Relaxed structures: Si0.875Ge0.125/Si0.71875Ge0.28125 on Si(110)

Each layer is strained to the substrate's lattice, and an alloy is one quasirandom cell.

A superlattice of the two layers (Ge26Si102), relaxed in r2SCAN:
128
Lattice="7.682 0 0 0 10.864 0 0 0 31.0505" pbc="T T T"
Si 0.003 0 0.974
Si 3.839 0.009 0.975
Si 1.926 4.061 0.959
Si 5.756 4.079 0.992
Si 0.002 5.405 1.004
Si 3.84 5.426 0.98
Si 1.927 9.518 0.994
Si 5.756 9.528 0.981
Si 3.846 1.367 2.889
Si 7.677 1.363 2.893
Si 1.923 2.695 2.864
Si 5.759 2.723 2.904
Si 3.848 6.794 2.895
Si 7.675 6.79 2.897
Si 1.92 8.13 2.882
Si 5.762 8.161 2.89
Si 3.861 0.036 4.822
Si 7.663 0.031 4.829
Ge 1.923 4.062 4.818
Si 5.757 4.071 4.833
Si 7.661 5.431 4.806
Si 3.861 5.451 4.827
Ge 1.924 9.511 4.829
Si 5.759 9.535 4.8
Si 3.848 1.358 6.77
Si 7.674 1.358 6.772
Si 1.92 2.7 6.785
Si 5.761 2.725 6.77
Ge 0.018 6.768 6.771
Si 3.824 6.77 6.77
Si 1.945 8.152 6.788
Ge 5.735 8.181 6.765
Si 0 0.004 8.7
Si 3.842 0.01 8.704
Si 1.924 4.061 8.703
Si 5.757 4.067 8.7
Si 3.841 5.425 8.699
Si 7.68 5.404 8.722
Si 1.925 9.511 8.699
Si 5.758 9.532 8.724
Si 3.844 1.364 10.623
Si 7.678 1.363 10.623
Si 1.924 2.696 10.608
Si 5.757 2.721 10.625
Si 3.847 6.791 10.618
Si 7.675 6.791 10.614
Si 1.921 8.132 10.6
Si 5.76 8.159 10.625
Si 7.659 5.43 12.52
Ge 1.925 9.512 12.55
Si 5.757 9.536 12.534
Si 3.861 0.036 12.556
Si 7.662 0.03 12.558
Ge 1.924 4.063 12.561
Si 5.756 4.073 12.554
Si 3.861 5.452 12.552
Si 3.854 1.361 14.502
Si 7.669 1.364 14.497
Si 1.921 2.693 14.525
Si 5.76 2.731 14.492
Ge 0.014 6.782 14.47
Si 3.828 6.768 14.495
Si 1.947 8.141 14.495
Ge 5.733 8.191 14.504
Si 3.864 0.034 16.447
Si 7.658 0.038 16.437
Si 5.734 4.046 16.44
Si 3.838 5.41 16.413
Ge 1.922 9.521 16.441
Si 1.947 4.036 16.453
Ge 0.002 5.409 16.465
Si 5.76 9.539 16.473
Si 3.842 1.352 18.388
Si 7.681 1.389 18.36
Si 1.937 2.709 18.39
Si 5.745 2.713 18.374
Si -0.001 6.825 18.383
Ge 3.841 6.772 18.381
Si 1.91 8.159 18.397
Si 5.772 8.175 18.386
Ge 0.003 0.015 20.323
Si 3.839 0.013 20.32
Si 1.946 4.029 20.335
Si 5.736 4.048 20.299
Ge 0.001 5.403 20.292
Si 3.841 5.403 20.346
Si 1.949 9.509 20.3
Si 5.734 9.514 20.31
Si 3.822 1.325 22.279
Si 0.02 1.355 22.3
Si 1.928 2.706 22.288
Ge 5.756 2.715 22.279
Si 3.847 6.73 22.282
Ge 7.678 6.776 22.278
Ge 1.96 8.157 22.258
Ge 5.723 8.179 22.287
Si 3.862 0.033 24.243
Si 7.661 0.035 24.236
Si 1.95 4.036 24.234
Si 3.837 5.41 24.219
Si 5.733 4.057 24.257
Ge 0.005 5.41 24.272
Ge 1.924 9.529 24.263
Si 5.758 9.535 24.256
Si 3.844 1.354 26.179
Si 7.679 1.388 26.156
Si 1.936 2.708 26.171
Si 5.746 2.715 26.178
Si 0 6.824 26.191
Ge 3.842 6.774 26.184
Si 1.909 8.156 26.206
Si 5.773 8.177 26.176
Ge 0.003 0.016 28.119
Si 3.839 0.013 28.111
Si 1.945 4.028 28.117
Si 5.737 4.046 28.104
Ge 0.002 5.403 28.102
Si 3.84 5.401 28.146
Si 1.947 9.508 28.107
Si 5.736 9.513 28.102
Si 0.026 1.349 30.101
Si 3.816 1.323 30.073
Si 1.927 2.712 30.073
Ge 5.756 2.71 30.083
Si 3.842 6.732 30.082
Ge 0.001 6.762 30.103
Ge 1.958 8.168 30.078
Ge 5.726 8.168 30.073
